Relaxed crystal structures

BaSrCu2O4 (P4/mmm), relaxed in r2SCAN+U:
{"group": "P4/mmm", "cell": {"a": 3.953, "c": 7.239}, "sites": [["Ba", "1a", 0, 0, 0], ["Sr", "1b", 0, 0, 0.5], ["Cu", "2h", 0.5, 0.5, 0.2698], ["O", "4i", 0, 0.5, 0.266]]}

BaCaCu2O4 (P4/mmm), relaxed in r2SCAN+U:
{"group": "P4/mmm", "cell": {"a": 3.91, "c": 6.971}, "sites": [["Ba", "1a", 0, 0, 0], ["Ca", "1b", 0, 0, 0.5], ["Cu", "2h", 0.5, 0.5, 0.2866], ["O", "4i", 0, 0.5, 0.2793]]}

SrCaCu2O4 (P4/mmm), relaxed in r2SCAN+U:
{"group": "P4/mmm", "cell": {"a": 3.883, "c": 6.594}, "sites": [["Ca", "1a", 0, 0, 0], ["Sr", "1b", 0, 0, 0.5], ["Cu", "2h", 0.5, 0.5, 0.232], ["O", "4i", 0, 0.5, 0.2363]]}

RaSrCu2O4 (P4/mmm), relaxed in r2SCAN+U:
{"group": "P4/mmm", "cell": {"a": 3.966, "c": 7.431}, "sites": [["Ra", "1a", 0, 0, 0], ["Sr", "1b", 0, 0, 0.5], ["Cu", "2h", 0.5, 0.5, 0.2786], ["O", "4i", 0, 0.5, 0.2732]]}

RaCaCu2O4 (P4/mmm), relaxed in r2SCAN+U:
{"group": "P4/mmm", "cell": {"a": 3.923, "c": 7.16}, "sites": [["Ra", "1a", 0, 0, 0], ["Ca", "1b", 0, 0, 0.5], ["Cu", "2h", 0.5, 0.5, 0.2946], ["O", "4i", 0, 0.5, 0.286]]}
